Relaxed structures from a DFT study of Pb substituting for Cu at the Σ5 (210)[001] symmetric tilt grain boundary in fcc Cu; one Pb atom per 0.14 nm² of boundary, pulled along its normal at 0 K with the lateral lattice held, 30-site bicrystal 3.6 Å across at its narrowest with boundaries 12 Å apart

They can include metastable forms, forms that only their symmetry keeps from distorting, and reference structures, such as a clean host or a free molecule. Many lattices were held, and may come from another functional. Learned potentials proposed many of the starting structures, and made any amorphous part.

A periodic cell (28 Cu and 2 Pb atoms), relaxed in r2SCAN with the lattice held, which leaves a compressive stress of 13.1 GPa along z:
30
Lattice="3.5828 0 0 -1.7914 4.0057 0 0 0 24.735" pbc="T T T"
Pb 0.895 0.143 0.007
Cu 0.898 2.538 1.263
Cu 2.688 0.964 2.019
Cu -0.895 3.351 2.763
Cu 0.896 1.724 3.54
Cu 2.687 0.088 4.296
Cu -0.896 2.462 5.054
Cu 0.895 0.822 5.811
Cu 0.895 3.188 6.57
Cu 2.686 1.548 7.328
Cu -0.897 3.921 8.086
Cu 0.894 2.285 8.842
Cu 2.685 0.658 9.618
Cu -0.898 3.044 10.362
Cu 0.891 1.47 11.119
Pb 0.894 3.863 12.375
Cu 0.89 1.469 13.631
Cu -0.899 3.044 14.388
Cu 2.684 0.657 15.132
Cu 0.893 2.283 15.908
Cu -0.899 3.919 16.664
Cu 2.685 1.546 17.422
Cu 0.894 3.186 18.179
Cu 0.894 0.819 18.938
Cu -0.898 2.459 19.696
Cu 2.686 0.086 20.454
Cu 0.895 1.722 21.209
Cu -0.896 3.349 21.986
Cu 2.687 0.962 22.729
Cu 0.898 2.537 23.487

A periodic cell (28 Cu and 2 Pb atoms), relaxed in r2SCAN with the lattice held, which leaves a compressive stress of 6.3 GPa along z:
30
Lattice="3.5828 0 0 -1.7914 4.0057 0 0 0 25.4771" pbc="T T T"
Pb 0.9 0.06 0.008
Cu 0.901 2.448 1.314
Cu 2.689 0.87 2.116
Cu -0.893 3.27 2.862
Cu 0.896 1.663 3.653
Cu 2.687 0.038 4.436
Cu -0.897 2.431 5.212
Cu 0.894 0.808 5.984
Cu 0.893 3.19 6.77
Cu 2.683 1.567 7.542
Cu -0.901 3.96 8.317
Cu 0.891 2.336 9.101
Cu 2.68 0.73 9.891
Cu -0.902 3.13 10.637
Cu 0.886 1.551 11.439
Pb 0.887 3.94 12.745
Cu 0.886 1.552 14.05
Cu -0.903 3.129 14.853
Cu 2.68 0.729 15.598
Cu 0.89 2.335 16.389
Cu -0.901 3.961 17.173
Cu 2.683 1.568 17.949
Cu 0.893 3.191 18.721
Cu 0.894 0.809 19.508
Cu -0.896 2.432 20.279
Cu 2.687 0.04 21.055
Cu 0.897 1.664 21.839
Cu -0.893 3.27 22.629
Cu 2.69 0.87 23.376
Cu 0.901 2.449 24.179

A periodic cell (28 Cu and 2 Pb atoms), relaxed in r2SCAN with the lattice held, which leaves a compressive stress of 0.6 GPa along z:
30
Lattice="3.5828 0 0 -1.7914 4.0057 0 0 0 26.2191" pbc="T T T"
Pb 0.906 0.006 0.005
Cu 0.904 2.39 1.374
Cu 2.691 0.807 2.214
Cu -0.892 3.215 2.966
Cu 0.897 1.626 3.769
Cu 2.688 0.011 4.578
Cu -0.897 2.418 5.37
Cu 0.893 0.808 6.155
Cu 0.892 3.203 6.967
Cu 2.682 1.594 7.752
Cu -0.902 4.001 8.545
Cu 0.888 2.387 9.353
Cu 2.677 0.797 10.156
Cu -0.905 3.205 10.908
Cu 0.883 1.623 11.748
Pb 2.675 0.002 13.116
Cu 0.885 1.623 14.484
Cu -0.902 3.205 15.323
Cu 2.68 0.797 16.076
Cu 0.891 2.387 16.878
Cu -0.899 4.002 17.686
Cu 2.685 1.595 18.479
Cu 0.896 3.205 19.263
Cu 0.897 0.81 20.075
Cu -0.893 2.419 20.859
Cu 2.691 0.012 21.653
Cu 0.901 1.626 22.46
Cu -0.888 3.215 23.263
Cu 2.694 0.807 24.017
Cu 0.906 2.39 24.856

A periodic cell (28 Cu and 2 Pb atoms), relaxed in r2SCAN with the lattice held, which leaves a tensile stress of 4.0 GPa along z:
30
Lattice="3.5828 0 0 -1.7914 4.0057 0 0 0 26.9612" pbc="T T T"
Pb -0.884 3.972 0.004
Cu 0.906 2.352 1.457
Cu 2.694 0.767 2.318
Cu -0.887 3.179 3.082
Cu 0.901 1.599 3.896
Cu 0.902 4 4.721
Cu -0.89 2.412 5.531
Cu 0.9 0.811 6.328
Cu 0.899 3.215 7.159
Cu 2.689 1.614 7.956
Cu 0.897 0.026 8.766
Cu 0.897 2.426 9.591
Cu 2.685 0.845 10.406
Cu -0.897 3.256 11.169
Cu 0.891 1.669 12.031
Pb 2.678 0.044 13.484
Cu 0.889 1.665 14.939
Cu -0.899 3.25 15.8
Cu 2.682 0.839 16.564
Cu 0.894 2.418 17.378
Cu 0.893 0.017 18.205
Cu 2.685 1.606 19.014
Cu 0.895 3.206 19.811
Cu 0.896 0.801 20.642
Cu -0.894 2.403 21.439
Cu 0.897 3.992 22.248
Cu 0.898 1.591 23.074
Cu -0.891 3.171 23.888
Cu 2.691 0.762 24.651
Cu 0.903 2.348 25.512

A periodic cell (28 Cu and 2 Pb atoms), relaxed in r2SCAN with the lattice held, which leaves a tensile stress of 6.9 GPa along z:
30
Lattice="3.5828 0 0 -1.7914 4.0057 0 0 0 27.7032" pbc="T T T"
Pb -0.883 3.944 0.001
Cu 0.905 2.324 1.572
Cu 2.694 0.736 2.438
Cu -0.888 3.146 3.214
Cu 0.901 1.57 4.037
Cu 0.901 3.979 4.876
Cu -0.891 2.397 5.698
Cu 0.9 0.802 6.505
Cu 0.899 3.213 7.352
Cu 2.69 1.618 8.159
Cu 0.898 0.035 8.981
Cu 0.898 2.444 9.821
Cu 2.687 0.869 10.642
Cu -0.895 3.279 11.42
Cu 0.894 1.69 12.284
Pb 2.681 0.068 13.853
Cu 0.894 1.689 15.422
Cu -0.894 3.278 16.287
Cu 2.688 0.867 17.063
Cu 0.898 2.443 17.885
Cu 0.899 0.034 18.724
Cu 2.69 1.617 19.547
Cu 0.898 3.212 20.354
Cu 0.899 0.801 21.2
Cu -0.892 2.395 22.008
Cu 0.899 3.978 22.83
Cu 0.9 1.568 23.669
Cu -0.889 3.145 24.492
Cu 2.692 0.734 25.269
Cu 0.904 2.323 26.134

A periodic cell (28 Cu and 2 Pb atoms), relaxed in r2SCAN with the lattice held, which leaves a tensile stress of 8.5 GPa along z:
30
Lattice="3.5828 0 0 -1.7914 4.0057 0 0 0 28.4453" pbc="T T T"
Cu 0.905 2.314 1.714
Cu 2.694 0.722 2.563
Cu -0.888 3.131 3.354
Cu 0.902 1.553 4.187
Cu 0.901 3.969 5.029
Cu -0.891 2.388 5.862
Cu 0.899 0.797 6.682
Cu 0.898 3.213 7.529
Cu 2.688 1.621 8.349
Cu 0.896 0.04 9.181
Cu 0.895 2.456 10.024
Cu 2.685 0.878 10.857
Cu -0.898 3.287 11.648
Cu 0.891 1.695 12.497
Pb 2.678 0.077 14.22
Cu 0.892 1.696 15.942
Cu -0.898 3.287 16.79
Cu 2.684 0.877 17.582
Cu 0.895 2.455 18.415
Cu 0.896 0.04 19.257
Cu 2.688 1.621 20.089
Cu 0.897 3.213 20.91
Cu 0.898 0.797 21.758
Cu -0.892 2.388 22.578
Cu 0.9 3.969 23.41
Cu 0.901 1.553 24.253
Cu -0.889 3.131 25.086
Cu 2.694 0.721 25.876
Cu 0.904 2.313 26.725
Pb -0.881 3.932 28.442

A periodic cell (28 Cu and 2 Pb atoms), relaxed in r2SCAN with the lattice held, which leaves a tensile stress of 9.4 GPa along z:
30
Lattice="3.5828 0 0 -1.7914 4.0057 0 0 0 29.1874" pbc="T T T"
Cu 0.902 2.306 1.886
Cu 2.692 0.713 2.715
Cu -0.891 3.124 3.519
Cu 0.899 1.542 4.357
Cu 0.899 3.962 5.202
Cu -0.893 2.382 6.04
Cu 0.898 0.793 6.867
Cu 0.897 3.211 7.716
Cu 2.688 1.623 8.543
Cu 0.896 0.043 9.38
Cu 0.895 2.463 10.226
Cu 2.685 0.881 11.064
Cu -0.897 3.292 11.868
Cu 0.893 1.698 12.697
Pb 2.672 0.089 14.592
Cu 0.895 1.696 16.487
Cu -0.895 3.289 17.315
Cu 2.688 0.878 18.12
Cu 0.897 2.46 18.958
Cu 0.898 0.04 19.803
Cu 2.691 1.62 20.641
Cu 0.9 3.209 21.468
Cu 0.9 0.791 22.317
Cu -0.891 2.38 23.144
Cu 0.901 3.96 23.982
Cu 0.903 1.54 24.827
Cu -0.887 3.123 25.665
Cu 2.695 0.711 26.469
Cu 0.905 2.305 27.298
Pb -0.886 3.914 29.183

A periodic cell (28 Cu and 2 Pb atoms), relaxed in r2SCAN with the lattice held, which leaves a tensile stress of 9.7 GPa along z:
30
Lattice="3.5828 0 0 -1.7914 4.0057 0 0 0 29.5584" pbc="T T T"
Pb -0.867 3.89 0.01
Cu 0.903 2.304 1.973
Cu 2.693 0.71 2.794
Cu -0.889 3.124 3.603
Cu 0.9 1.539 4.444
Cu 0.9 3.961 5.291
Cu -0.893 2.381 6.13
Cu 0.898 0.794 6.961
Cu 0.897 3.212 7.81
Cu 2.688 1.626 8.64
Cu 0.895 0.046 9.479
Cu 0.894 2.468 10.326
Cu 2.684 0.884 11.166
Cu -0.898 3.298 11.975
Cu 0.892 1.704 12.796
Pb 2.666 0.112 14.778
Cu 0.895 1.695 16.755
Cu -0.895 3.289 17.578
Cu 2.687 0.875 18.385
Cu 0.898 2.459 19.226
Cu 0.898 0.038 20.073
Cu 2.691 1.618 20.912
Cu 0.9 3.204 21.742
Cu 0.901 0.787 22.591
Cu -0.89 2.373 23.422
Cu 0.902 3.953 24.26
Cu 0.903 1.531 25.107
Cu -0.887 3.115 25.947
Cu 2.695 0.702 26.755
Cu 0.906 2.296 27.575

A periodic cell (28 Cu and 2 Pb atoms), relaxed in r2SCAN with the lattice held, which leaves a tensile stress of 9.9 GPa along z:
30
Lattice="3.5828 0 0 -1.7914 4.0057 0 0 0 29.7439" pbc="T T T"
Pb -0.854 3.875 -0.002
Cu 0.9 2.29 2.019
Cu 2.689 0.696 2.839
Cu -0.893 3.11 3.646
Cu 0.897 1.525 4.489
Cu 0.896 3.946 5.337
Cu -0.896 2.368 6.176
Cu 0.895 0.781 7.008
Cu 0.894 3.2 7.858
Cu 2.685 1.614 8.69
Cu 0.892 0.035 9.53
Cu 0.892 2.456 10.377
Cu 2.682 0.871 11.22
Cu -0.9 3.285 12.027
Cu 0.89 1.691 12.849
Pb 2.673 0.122 14.857
Cu 0.888 1.699 16.893
Cu -0.903 3.293 17.714
Cu 2.68 0.879 18.52
Cu 0.89 2.463 19.363
Cu 0.891 0.043 20.21
Cu 2.683 1.622 21.049
Cu 0.892 3.208 21.881
Cu 0.893 0.79 22.731
Cu -0.898 2.376 23.563
Cu 0.894 3.956 24.402
Cu 0.895 1.535 25.25
Cu -0.896 3.12 26.092
Cu 2.686 0.706 26.899
Cu 0.897 2.3 27.721

A periodic cell (28 Cu and 2 Pb atoms), relaxed in PBEsol with the lattice held, which leaves a compressive stress of 13.1 GPa along z:
30
Lattice="3.5692 0 0 -1.7846 3.9905 0 0 0 24.6412" pbc="T T T"
Pb 0.89 0.129 -0.002
Cu 0.894 2.516 1.245
Cu 2.677 0.949 1.991
Cu -0.893 3.327 2.738
Cu 0.891 1.705 3.513
Cu 2.676 0.079 4.266
Cu -0.894 2.445 5.024
Cu 0.89 0.813 5.78
Cu 0.889 3.173 6.537
Cu 2.673 1.541 7.293
Cu -0.897 3.907 8.05
Cu 0.888 2.281 8.803
Cu 2.671 0.659 9.578
Cu -0.898 3.037 10.326
Cu 0.884 1.47 11.072
Pb 0.888 3.858 12.318
Cu 0.884 1.471 13.565
Cu -0.898 3.038 14.311
Cu 2.671 0.659 15.059
Cu 0.887 2.281 15.834
Cu -0.898 3.908 16.587
Cu 2.673 1.542 17.344
Cu 0.889 3.173 18.1
Cu 0.889 0.814 18.857
Cu -0.895 2.445 19.613
Cu 2.675 0.079 20.371
Cu 0.891 1.706 21.124
Cu -0.893 3.328 21.899
Cu 2.676 0.949 22.646
Cu 0.894 2.516 23.392

A periodic cell (28 Cu and 2 Pb atoms), relaxed in PBEsol with the lattice held, which leaves a compressive stress of 6.1 GPa along z:
30
Lattice="3.5692 0 0 -1.7846 3.9905 0 0 0 25.3805" pbc="T T T"
Pb 0.887 0.059 -0.001
Cu 0.887 2.44 1.296
Cu 2.669 0.869 2.088
Cu -0.9 3.26 2.837
Cu 0.883 1.658 3.626
Cu 2.667 0.041 4.407
Cu -0.903 2.425 5.182
Cu 0.881 0.809 5.952
Cu 0.88 3.183 6.736
Cu 2.664 1.567 7.506
Cu -0.906 3.951 8.281
Cu 0.878 2.334 9.062
Cu 2.661 0.732 9.85
Cu -0.908 3.123 10.6
Cu 0.874 1.55 11.391
Pb 0.876 3.93 12.688
Cu 0.875 1.55 13.985
Cu -0.907 3.122 14.777
Cu 2.662 0.731 15.527
Cu 0.879 2.333 16.315
Cu -0.905 3.949 17.096
Cu 2.665 1.565 17.871
Cu 0.881 3.181 18.642
Cu 0.882 0.806 19.426
Cu -0.901 2.422 20.196
Cu 2.669 0.037 20.971
Cu 0.884 1.653 21.752
Cu -0.899 3.255 22.54
Cu 2.67 0.864 23.29
Cu 0.888 2.437 24.082

A periodic cell (28 Cu and 2 Pb atoms), relaxed in PBEsol with the lattice held, which leaves a compressive stress of 0.3 GPa along z:
30
Lattice="3.5692 0 0 -1.7846 3.9905 0 0 0 26.1197" pbc="T T T"
Pb -0.896 3.99 0.001
Cu 0.887 2.375 1.359
Cu 2.668 0.799 2.188
Cu -0.9 3.197 2.945
Cu 0.882 1.611 3.745
Cu 2.666 0.005 4.55
Cu -0.903 2.403 5.342
Cu 0.88 0.8 6.126
Cu 0.879 3.187 6.934
Cu 2.663 1.583 7.718
Cu -0.907 3.982 8.51
Cu 0.877 2.375 9.314
Cu 2.66 0.789 10.116
Cu -0.909 3.188 10.871
Cu 0.873 1.614 11.701
Pb 0.873 3.99 13.06
Cu 0.875 1.615 14.419
Cu -0.907 3.191 15.248
Cu 2.662 0.792 16.004
Cu 0.879 2.378 16.805
Cu -0.905 3.983 17.61
Cu 2.665 1.585 18.402
Cu 0.881 3.187 19.186
Cu 0.882 0.8 19.995
Cu -0.902 2.402 20.778
Cu 2.669 0.004 21.571
Cu 0.884 1.611 22.376
Cu -0.898 3.196 23.176
Cu 2.67 0.798 23.933
Cu 0.888 2.375 24.762

A periodic cell (28 Cu and 2 Pb atoms), relaxed in PBEsol with the lattice held, which leaves a tensile stress of 4.4 GPa along z:
30
Lattice="3.5692 0 0 -1.7846 3.9905 0 0 0 26.8589" pbc="T T T"
Cu 0.884 2.327 1.434
Cu 2.665 0.748 2.288
Cu -0.903 3.15 3.054
Cu 0.879 1.575 3.866
Cu 0.879 3.969 4.69
Cu -0.906 2.387 5.498
Cu 0.877 0.794 6.295
Cu 0.876 3.191 7.124
Cu 2.659 1.597 7.92
Cu 0.874 0.015 8.728
Cu 0.874 2.409 9.552
Cu 2.656 0.834 10.364
Cu -0.912 3.235 11.13
Cu 0.87 1.655 11.984
Pb 2.654 0.04 13.424
Cu 0.873 1.655 14.864
Cu -0.908 3.234 15.718
Cu 2.66 0.832 16.484
Cu 0.879 2.407 17.296
Cu 0.879 0.013 18.12
Cu 2.664 1.595 18.928
Cu 0.881 3.188 19.725
Cu 0.882 0.791 20.554
Cu -0.902 2.384 21.35
Cu 0.883 3.966 22.158
Cu 0.883 1.572 22.982
Cu -0.899 3.147 23.793
Cu 2.669 0.746 24.561
Cu 0.887 2.326 25.414
Pb -0.897 3.941 26.854

A periodic cell (28 Cu and 2 Pb atoms), relaxed in PBEsol with the lattice held, which leaves a tensile stress of 7.4 GPa along z:
30
Lattice="3.5692 0 0 -1.7846 3.9905 0 0 0 27.5982" pbc="T T T"
Cu 0.888 2.306 1.544
Cu 2.67 0.724 2.402
Cu -0.898 3.126 3.181
Cu 0.884 1.554 4.003
Cu 0.883 3.956 4.84
Cu -0.902 2.378 5.66
Cu 0.882 0.79 6.468
Cu 0.881 3.194 7.311
Cu 2.664 1.606 8.118
Cu 0.88 0.03 8.94
Cu 0.879 2.431 9.776
Cu 2.661 0.859 10.598
Cu -0.907 3.261 11.377
Cu 0.875 1.678 12.235
Pb 2.657 0.065 13.789
Cu 0.876 1.679 15.343
Cu -0.906 3.261 16.2
Cu 2.662 0.86 16.98
Cu 0.88 2.432 17.802
Cu 0.88 0.031 18.639
Cu 2.666 1.607 19.459
Cu 0.882 3.195 20.266
Cu 0.883 0.791 21.11
Cu -0.9 2.379 21.917
Cu 0.885 3.956 22.738
Cu 0.885 1.555 23.575
Cu -0.897 3.127 24.397
Cu 2.671 0.725 25.176
Cu 0.889 2.307 26.035
Pb -0.893 3.92 27.588

A periodic cell (28 Cu and 2 Pb atoms), relaxed in PBEsol with the lattice held, which leaves a tensile stress of 9.1 GPa along z:
30
Lattice="3.5692 0 0 -1.7846 3.9905 0 0 0 28.3374" pbc="T T T"
Cu 0.889 2.297 1.687
Cu 2.672 0.712 2.528
Cu -0.897 3.113 3.323
Cu 0.886 1.538 4.155
Cu 0.885 3.945 4.995
Cu -0.9 2.369 5.827
Cu 0.884 0.784 6.646
Cu 0.883 3.191 7.493
Cu 2.667 1.606 8.312
Cu 0.882 0.03 9.144
Cu 0.881 2.437 9.984
Cu 2.664 0.862 10.816
Cu -0.905 3.264 11.611
Cu 0.878 1.678 12.453
Pb 2.658 0.069 14.153
Cu 0.878 1.679 15.853
Cu -0.905 3.265 16.696
Cu 2.663 0.864 17.49
Cu 0.88 2.438 18.323
Cu 0.881 0.031 19.163
Cu 2.666 1.607 19.994
Cu 0.882 3.192 20.814
Cu 0.883 0.785 21.66
Cu -0.901 2.37 22.479
Cu 0.884 3.946 23.311
Cu 0.885 1.539 24.152
Cu -0.898 3.114 24.983
Cu 2.671 0.712 25.779
Cu 0.888 2.297 26.62
Pb -0.892 3.907 28.322

A periodic cell (28 Cu and 2 Pb atoms), relaxed in PBEsol with the lattice held, which leaves a tensile stress of 10.2 GPa along z:
30
Lattice="3.5692 0 0 -1.7846 3.9905 0 0 0 29.0767" pbc="T T T"
Cu 0.886 2.291 1.852
Cu 2.67 0.704 2.678
Cu -0.899 3.107 3.484
Cu 0.884 1.53 4.324
Cu 0.884 3.94 5.167
Cu -0.902 2.366 6.005
Cu 0.883 0.784 6.833
Cu 0.882 3.193 7.681
Cu 2.667 1.61 8.51
Cu 0.882 0.035 9.347
Cu 0.881 2.446 10.191
Cu 2.664 0.869 11.03
Cu -0.905 3.272 11.836
Cu 0.879 1.684 12.663
Pb 2.657 0.079 14.52
Cu 0.875 1.679 16.382
Cu -0.909 3.265 17.209
Cu 2.66 0.862 18.015
Cu 0.876 2.439 18.853
Cu 0.877 0.029 19.699
Cu 2.662 1.604 20.536
Cu 0.878 3.186 21.363
Cu 0.879 0.777 22.212
Cu -0.906 2.36 23.04
Cu 0.88 3.935 23.878
Cu 0.88 1.525 24.722
Cu -0.903 3.103 25.56
Cu 2.666 0.7 26.368
Cu 0.883 2.287 27.194
Pb -0.899 3.889 29.055

A periodic cell (28 Cu and 2 Pb atoms), relaxed in PBEsol with the lattice held, which leaves a tensile stress of 10.9 GPa along z:
30
Lattice="3.5692 0 0 -1.7846 3.9905 0 0 0 29.8159" pbc="T T T"
Cu 0.881 2.293 2.026
Cu 2.664 0.704 2.839
Cu -0.905 3.111 3.652
Cu 0.879 1.53 4.496
Cu 0.878 3.942 5.342
Cu -0.907 2.367 6.182
Cu 0.877 0.787 7.016
Cu 0.877 3.196 7.865
Cu 2.661 1.615 8.698
Cu 0.876 0.04 9.538
Cu 0.875 2.452 10.385
Cu 2.659 0.871 11.229
Cu -0.91 3.278 12.042
Cu 0.873 1.689 12.855
Pb 2.656 0.122 14.892
Cu 0.873 1.676 16.928
Cu -0.911 3.264 17.742
Cu 2.659 0.857 18.555
Cu 0.875 2.438 19.399
Cu 0.876 0.025 20.245
Cu 2.661 1.6 21.085
Cu 0.877 3.18 21.919
Cu 0.877 0.771 22.767
Cu -0.907 2.351 23.601
Cu 0.878 3.926 24.441
Cu 0.879 1.513 25.287
Cu -0.905 3.095 26.131
Cu 2.664 0.688 26.945
Cu 0.881 2.277 27.757
Pb -0.896 3.841 29.79

A periodic cell (28 Cu and 2 Pb atoms), relaxed in PBEsol with the lattice held, which leaves a tensile stress of 11.1 GPa along z:
30
Lattice="3.5692 0 0 -1.7846 3.9905 0 0 0 30.1855" pbc="T T T"
Cu 0.886 2.288 2.105
Cu 2.67 0.699 2.915
Cu -0.899 3.105 3.728
Cu 0.884 1.523 4.574
Cu 0.884 3.935 5.421
Cu -0.901 2.36 6.261
Cu 0.883 0.781 7.098
Cu 0.883 3.189 7.945
Cu 2.667 1.611 8.782
Cu 0.883 0.035 9.621
Cu 0.882 2.449 10.47
Cu 2.666 0.866 11.315
Cu -0.904 3.275 12.128
Cu 0.879 1.685 12.938
Pb 2.67 0.193 15.077
Cu 0.874 1.676 17.204
Cu -0.91 3.265 18.016
Cu 2.66 0.858 18.829
Cu 0.876 2.439 19.674
Cu 0.876 0.025 20.523
Cu 2.661 1.599 21.361
Cu 0.877 3.178 22.198
Cu 0.877 0.769 23.047
Cu -0.907 2.348 23.882
Cu 0.878 3.922 24.722
Cu 0.878 1.509 25.57
Cu -0.905 3.092 26.415
Cu 2.664 0.684 27.23
Cu 0.881 2.273 28.039
Pb -0.9 3.783 30.152

A periodic cell (28 Cu and 2 Pb atoms), relaxed in RPBE with the lattice held, which leaves a compressive stress of 10.2 GPa along z:
30
Lattice="3.6801 0 0 -1.84 4.1144 0 0 0 25.4065" pbc="T T T"
Pb 0.918 0.137 0.003
Cu 0.921 2.599 1.297
Cu 2.759 0.984 2.076
Cu -0.921 3.433 2.837
Cu 0.918 1.761 3.632
Cu 2.758 0.082 4.409
Cu -0.923 2.52 5.188
Cu 0.917 0.837 5.965
Cu 0.917 3.269 6.745
Cu 2.756 1.586 7.521
Cu -0.925 4.024 8.3
Cu 0.916 2.345 9.078
Cu 2.754 0.673 9.873
Cu -0.926 3.122 10.633
Cu 0.912 1.507 11.412
Pb 0.915 3.969 12.706
Cu 0.913 1.507 14
Cu -0.925 3.122 14.779
Cu 2.755 0.673 15.54
Cu 0.916 2.345 16.335
Cu -0.925 4.024 17.112
Cu 2.756 1.586 17.891
Cu 0.917 3.269 18.668
Cu 0.917 0.837 19.448
Cu -0.923 2.52 20.225
Cu 2.758 0.082 21.003
Cu 0.918 1.761 21.781
Cu -0.921 3.433 22.576
Cu 2.759 0.984 23.336
Cu 0.921 2.599 24.116

A periodic cell (28 Cu and 2 Pb atoms), relaxed in RPBE with the lattice held, which leaves a compressive stress of 5.0 GPa along z:
30
Lattice="3.6801 0 0 -1.84 4.1144 0 0 0 26.1687" pbc="T T T"
Pb 0.924 0.062 0.002
Cu 0.923 2.519 1.352
Cu 2.76 0.899 2.175
Cu -0.92 3.361 2.939
Cu 0.918 1.709 3.748
Cu 2.758 0.04 4.554
Cu -0.923 2.497 5.349
Cu 0.916 0.83 6.141
Cu 0.915 3.277 6.948
Cu 2.754 1.61 7.739
Cu -0.926 4.067 8.535
Cu 0.913 2.399 9.341
Cu 2.751 0.748 10.148
Cu -0.928 3.209 10.913
Cu 0.909 1.587 11.736
Pb 0.909 4.042 13.086
Cu 0.909 1.585 14.437
Cu -0.927 3.204 15.261
Cu 2.752 0.742 16.023
Cu 0.914 2.394 16.833
Cu -0.926 4.063 17.639
Cu 2.755 1.605 18.433
Cu 0.916 3.272 19.226
Cu 0.917 0.825 20.032
Cu -0.923 2.491 20.823
Cu 2.758 0.035 21.619
Cu 0.918 1.705 22.425
Cu -0.92 3.356 23.233
Cu 2.76 0.895 23.997
Cu 0.923 2.517 24.821

A periodic cell (28 Cu and 2 Pb atoms), relaxed in RPBE with the lattice held, which leaves a compressive stress of 0.6 GPa along z:
30
Lattice="3.6801 0 0 -1.84 4.1144 0 0 0 26.9309" pbc="T T T"
Pb -0.912 4.109 -0.003
Cu 0.926 2.449 1.419
Cu 2.762 0.826 2.275
Cu -0.917 3.295 3.047
Cu 0.921 1.657 3.868
Cu 0.92 4.114 4.697
Cu -0.92 2.471 5.509
Cu 0.919 0.817 6.315
Cu 0.918 3.277 7.145
Cu 2.757 1.625 7.951
Cu -0.924 4.096 8.763
Cu 0.916 2.438 9.593
Cu 2.753 0.802 10.413
Cu -0.926 3.27 11.185
Cu 0.91 1.645 12.041
Pb 0.908 4.098 13.462
Cu 0.91 1.644 14.884
Cu -0.926 3.268 15.74
Cu 2.753 0.799 16.512
Cu 0.915 2.436 17.333
Cu -0.924 4.094 18.163
Cu 2.756 1.622 18.975
Cu 0.918 3.275 19.78
Cu 0.919 0.814 20.611
Cu -0.92 2.468 21.416
Cu 0.921 4.11 22.229
Cu 0.921 1.653 23.058
Cu -0.916 3.29 23.879
Cu 2.763 0.821 24.651
Cu 0.926 2.446 25.507

A periodic cell (28 Cu and 2 Pb atoms), relaxed in RPBE with the lattice held, which leaves a tensile stress of 2.7 GPa along z:
30
Lattice="3.6801 0 0 -1.84 4.1144 0 0 0 27.6931" pbc="T T T"
Pb -0.916 4.063 -0.001
Cu 0.923 2.402 1.513
Cu 2.76 0.776 2.388
Cu -0.918 3.248 3.171
Cu 0.919 1.621 4.002
Cu 0.919 4.087 4.852
Cu -0.921 2.455 5.679
Cu 0.917 0.811 6.496
Cu 0.917 3.282 7.347
Cu 2.755 1.638 8.165
Cu 0.915 0.006 8.992
Cu 0.915 2.473 9.842
Cu 2.752 0.845 10.673
Cu -0.927 3.318 11.456
Cu 0.91 1.691 12.331
Pb 2.748 0.03 13.845
Cu 0.908 1.691 15.359
Cu -0.929 3.317 16.235
Cu 2.75 0.845 17.017
Cu 0.912 2.472 17.849
Cu 0.913 0.005 18.698
Cu 2.753 1.638 19.525
Cu 0.914 3.282 20.343
Cu 0.916 0.811 21.194
Cu -0.923 2.454 22.012
Cu 0.917 4.087 22.839
Cu 0.918 1.62 23.688
Cu -0.919 3.246 24.519
Cu 2.759 0.774 25.302
Cu 0.923 2.4 26.177

A periodic cell (28 Cu and 2 Pb atoms), relaxed in RPBE with the lattice held, which leaves a tensile stress of 4.8 GPa along z:
30
Lattice="3.6801 0 0 -1.84 4.1144 0 0 0 28.4553" pbc="T T T"
Cu 0.919 2.384 1.64
Cu 2.757 0.755 2.507
Cu -0.922 3.228 3.305
Cu 0.916 1.602 4.148
Cu 0.915 4.078 5.006
Cu -0.926 2.45 5.846
Cu 0.913 0.811 6.675
Cu 0.912 3.289 7.537
Cu 2.751 1.65 8.367
Cu 0.911 0.023 9.206
Cu 0.91 2.499 10.066
Cu 2.748 0.874 10.907
Cu -0.931 3.346 11.707
Cu 0.906 1.715 12.573
Pb 2.746 0.057 14.221
Cu 0.907 1.719 15.871
Cu -0.931 3.348 16.737
Cu 2.749 0.876 17.535
Cu 0.91 2.502 18.379
Cu 0.912 0.027 19.237
Cu 2.752 1.655 20.076
Cu 0.913 3.293 20.907
Cu 0.914 0.815 21.768
Cu -0.925 2.453 22.598
Cu 0.915 4.081 23.437
Cu 0.916 1.604 24.296
Cu -0.922 3.231 25.139
Cu 2.757 0.758 25.937
Cu 0.921 2.387 26.804
Pb -0.919 4.044 28.449

A periodic cell (28 Cu and 2 Pb atoms), relaxed in RPBE with the lattice held, which leaves a tensile stress of 6.0 GPa along z:
30
Lattice="3.6801 0 0 -1.84 4.1144 0 0 0 29.2175" pbc="T T T"
Cu 0.913 2.38 1.799
Cu 2.752 0.746 2.642
Cu -0.927 3.221 3.46
Cu 0.912 1.591 4.311
Cu 0.91 4.072 5.173
Cu -0.93 2.445 6.022
Cu 0.909 0.809 6.864
Cu 0.908 3.29 7.728
Cu 2.747 1.654 8.568
Cu 0.907 0.027 9.418
Cu 0.906 2.509 10.279
Cu 2.744 0.879 11.13
Cu -0.935 3.353 11.948
Cu 0.903 1.72 12.79
Pb 2.741 0.068 14.602
Cu 0.905 1.718 16.415
Cu -0.934 3.352 17.256
Cu 2.746 0.878 18.074
Cu 0.908 2.508 18.925
Cu 0.909 0.026 19.787
Cu 2.749 1.653 20.636
Cu 0.91 3.289 21.477
Cu 0.911 0.808 22.341
Cu -0.929 2.445 23.182
Cu 0.912 4.071 24.031
Cu 0.913 1.59 24.893
Cu -0.926 3.219 25.745
Cu 2.754 0.745 26.561
Cu 0.915 2.379 27.406
Pb -0.923 4.032 29.21

A periodic cell (28 Cu and 2 Pb atoms), relaxed in RPBE with the lattice held, which leaves a tensile stress of 6.9 GPa along z:
30
Lattice="3.6801 0 0 -1.84 4.1144 0 0 0 29.9797" pbc="T T T"
Cu 0.919 2.375 1.956
Cu 2.757 0.738 2.789
Cu -0.922 3.215 3.618
Cu 0.916 1.583 4.477
Cu 0.916 4.067 5.343
Cu -0.925 2.441 6.2
Cu 0.914 0.808 7.05
Cu 0.914 3.289 7.917
Cu 2.753 1.657 8.768
Cu 0.912 0.031 9.624
Cu 0.911 2.515 10.489
Cu 2.75 0.884 11.349
Cu -0.93 3.36 12.177
Cu 0.909 1.725 13.009
Pb 2.743 0.098 14.983
Cu 0.914 1.737 16.955
Cu -0.924 3.373 17.787
Cu 2.755 0.896 18.615
Cu 0.917 2.528 19.475
Cu 0.918 0.044 20.34
Cu 2.759 1.67 21.197
Cu 0.919 3.303 22.047
Cu 0.92 0.821 22.914
Cu -0.919 2.454 23.765
Cu 0.921 4.08 24.621
Cu 0.922 1.595 25.487
Cu -0.916 3.228 26.347
Cu 2.763 0.75 27.175
Cu 0.925 2.387 28.008
Pb -0.906 4.017 29.971
